Relaxed structures from a DFT study of one Sb atom on free-standing monolayer 1T-PtSe2 with two Se vacancies, one in each face and as close as they can be

They can include metastable forms and reference structures, such as a clean host or a free molecule. Learned potentials proposed many of the starting structures, and made any amorphous part.

A slab (Pt16SbSe30, net moment 1 μB), relaxed in r2SCAN+rVV10:
47
Lattice="14.737 0 0 -7.3685 12.7626 0 0 0 17" pbc="T T F"
Se 11.948 2.62 6.986
Se 4.687 2.709 6.968
Se 8.297 2.657 7.02
Se -0.918 5.835 6.979
Se 2.764 5.852 7.015
Se 6.447 5.861 7.02
Se 10.129 5.85 7.006
Se 8.24 9.041 6.986
Se -2.777 9.054 6.979
Se 0.934 9.05 6.979
Se 4.645 9.114 7.048
Se -0.921 12.235 7.015
Se 2.845 12.232 7.048
Se 0.868 2.578 7.098
Se -4.704 12.229 7.098
Pt 6.444 1.599 8.342
Pt 0.912 4.776 8.332
Pt 4.605 4.785 8.342
Pt 8.29 4.789 8.338
Pt 11.981 4.762 8.312
Pt -0.922 7.979 8.291
Pt 2.776 8 8.323
Pt 10.112 7.998 8.312
Pt -2.778 11.168 8.332
Pt 0.945 11.171 8.323
Pt 2.749 1.59 8.378
Pt 10.14 1.588 8.366
Pt 6.443 7.991 8.366
Pt 4.64 11.19 8.448
Pt 13.808 1.589 8.513
Pt 8.278 11.167 8.513
Se -2.753 6.921 9.631
Se 0.908 6.931 9.637
Se -0.915 10.088 9.637
Se 4.602 0.521 9.679
Se 8.284 0.522 9.676
Se 11.958 0.531 9.743
Se 2.75 3.729 9.679
Se 6.447 3.725 9.673
Se 10.139 3.727 9.662
Se -0.928 3.793 9.691
Se 4.592 6.917 9.676
Se 8.295 6.921 9.662
Se -4.549 10.066 9.691
Se 2.729 10.087 9.67
Se 6.437 10.095 9.743
Sb 0.901 0.523 10.032

A slab (Pt16SbSe30, net moment 1 μB), relaxed in r2SCAN+rVV10:
47
Lattice="14.737 0 0 -7.3685 12.7626 0 0 0 17" pbc="T T F"
Se 1.179 2.955 6.646
Se 4.687 2.694 7.007
Se -0.949 5.883 7.033
Se 2.856 5.956 7.001
Se 6.551 5.845 7.105
Se -2.831 9.066 7.081
Se 0.911 9.083 7.085
Se -4.91 12.244 7.147
Se -0.979 12.236 7.112
Se 8.439 2.59 7.211
Se 10.185 5.791 7.164
Se 8.256 9.037 7.16
Se 4.68 9.163 7.23
Se 12.121 2.447 7.328
Se 2.882 12.186 7.324
Pt 2.662 1.706 8.194
Pt -0.286 1.778 8.24
Pt 0.984 4.886 8.263
Pt 6.413 1.596 8.429
Pt 4.644 4.799 8.357
Pt -0.96 8.007 8.379
Pt 2.773 8.017 8.412
Pt 10.114 7.969 8.442
Pt -2.911 11.21 8.381
Pt -2.679 4.716 8.458
Pt 8.35 4.745 8.488
Pt 6.47 7.949 8.493
Pt 0.876 11.169 8.471
Pt 8.088 11.234 8.627
Pt 10.203 1.518 8.669
Pt 4.574 11.075 8.794
Se 4.399 0.611 9.647
Se 2.754 3.76 9.595
Se 6.439 3.716 9.748
Se -0.717 3.751 9.665
Se -2.743 6.899 9.727
Se 4.59 6.889 9.744
Se 0.894 6.957 9.704
Se -1.031 10.127 9.716
Se 8.192 0.51 9.84
Se 8.312 6.871 9.799
Se -4.666 10.113 9.755
Se 10.211 3.719 9.861
Se 2.58 10.011 9.873
Se 6.434 9.958 9.995
Sb 14.223 0.281 10.23
Se 11.542 0.245 10.354

A slab (Pt16SbSe30, net moment 1 μB), relaxed in r2SCAN+rVV10:
47
Lattice="14.737 0 0 -7.3685 12.7626 0 0 0 17" pbc="T T F"
Se 1.45 2.764 6.901
Se 11.546 2.737 7.05
Se -0.943 5.86 7.168
Se 2.859 5.871 7.248
Pt -0.858 2.308 7.265
Se 10.048 5.888 7.312
Se 0.909 9.031 7.338
Se 8.245 2.634 7.413
Se 4.745 2.668 7.351
Se 6.463 5.873 7.358
Se -2.781 9.039 7.352
Se 8.274 9.038 7.357
Se 4.608 9.072 7.369
Se -4.606 12.191 7.393
Se -0.933 12.224 7.418
Se 2.694 12.18 7.405
Sb 6.412 12.743 8.152
Pt 0.972 4.759 8.433
Pt 11.924 4.764 8.508
Pt 2.863 1.572 8.571
Pt -0.934 7.928 8.619
Pt 2.761 7.944 8.639
Pt 10.101 1.563 8.698
Pt 4.622 4.773 8.662
Pt 8.272 4.793 8.696
Pt 6.45 8.018 8.704
Pt 10.112 7.987 8.684
Pt -2.763 11.125 8.729
Pt 0.881 11.113 8.735
Pt 4.489 11.126 8.734
Pt 6.444 1.568 8.774
Pt -6.379 11.253 8.781
Se -0.887 3.555 9.572
Se 2.713 3.689 9.889
Se -2.756 6.837 9.928
Se 0.901 6.798 9.891
Se 10.159 3.73 9.959
Se 4.597 6.906 9.984
Se 8.282 6.922 10.018
Se -0.945 10.01 10.028
Se 6.454 10.141 10.05
Se 4.53 0.496 10.055
Se 8.301 0.473 10.098
Se 11.949 0.5 10.062
Se 6.441 3.73 10.059
Se 2.645 9.969 10.099
Se -4.569 10.06 10.078

A slab (Pt16SbSe30, net moment 1 μB), relaxed in r2SCAN+rVV10:
47
Lattice="14.737 0 0 -7.3685 12.7626 0 0 0 17" pbc="T T F"
Pt -6.008 10.944 6.86
Se -4.273 12.569 6.942
Se 8.176 8.652 7.035
Se 4.768 2.79 7.253
Se -2.811 9.072 7.28
Se 0.895 9.056 7.326
Se -0.879 12.274 7.3
Se 0.814 2.572 7.397
Se 8.361 2.681 7.377
Se -0.953 5.835 7.364
Se 2.738 5.838 7.376
Se 10.165 5.83 7.393
Se 6.427 5.859 7.381
Se 4.582 9.109 7.37
Se 2.832 12.254 7.421
Se 12.068 2.585 7.504
Pt -2.784 11.25 8.543
Pt 6.468 1.632 8.648
Pt 2.784 1.661 8.554
Pt -0.964 7.999 8.636
Pt 10.068 8.027 8.611
Pt -2.75 4.775 8.745
Pt 0.881 4.753 8.679
Pt 4.588 4.799 8.715
Pt 8.297 4.802 8.701
Pt 2.726 7.994 8.671
Pt 6.408 7.981 8.672
Pt 0.904 11.183 8.668
Pt 13.84 1.436 8.824
Pt 10.169 1.601 8.765
Pt 4.551 11.171 8.801
Sb -6.823 11.834 9.026
Se 4.574 0.585 9.898
Se -0.996 10.137 9.939
Se -4.619 10.236 9.927
Se 8.27 0.54 10.013
Se 2.71 3.658 9.99
Se 6.448 3.737 10.019
Se 0.868 6.924 9.994
Se -2.808 6.983 9.98
Se 4.563 6.958 10.039
Se 8.272 6.955 9.983
Se 2.652 10.059 10.038
Se 11.983 0.482 10.14
Se -0.893 3.739 10.092
Se 10.124 3.741 10.071
Se 6.318 10.038 10.125
